Relaxed structures: Sc2SiS

In Sc2SiS, every Si atom was replaced by Ge or Sn. Each began in the structure of Sc2SiS, and the atoms and the lattice relaxed within its symmetry.

Sc2GeS (R-3m), relaxed in r2SCAN (VASP):
{"group": "R-3m", "cell": {"a": 3.785, "c": 18.899}, "sites": [["Ge", "3a", 0, 0, 0], ["S", "3b", 0, 0, 0.5], ["Sc", "6c", 0, 0, 0.2503]]}

Sc2SnS (R-3m), relaxed in r2SCAN (VASP):
{"group": "R-3m", "cell": {"a": 3.627, "c": 21.984}, "sites": [["S", "3b", 0, 0, 0.5], ["Sc", "6c", 0, 0, 0.234], ["Sn", "3a", 0, 0, 0]]}

Sc2GeS (R-3m), held on the lattice of Sc2SiS, relaxed in r2SCAN (VASP):
{"group": "R-3m", "cell": {"a": 3.753, "c": 18.966}, "sites": [["Ge", "3a", 0, 0, 0], ["S", "3b", 0, 0, 0.5], ["Sc", "6c", 0, 0, 0.25]]}

Sc2GeS (R-3m), held on the lattice of Sc2SiS, relaxed in PBEsol (VASP):
{"group": "R-3m", "cell": {"a": 3.678, "c": 18.836}, "sites": [["Ge", "3a", 0, 0, 0], ["S", "3b", 0, 0, 0.5], ["Sc", "6c", 0, 0, 0.2478]]}
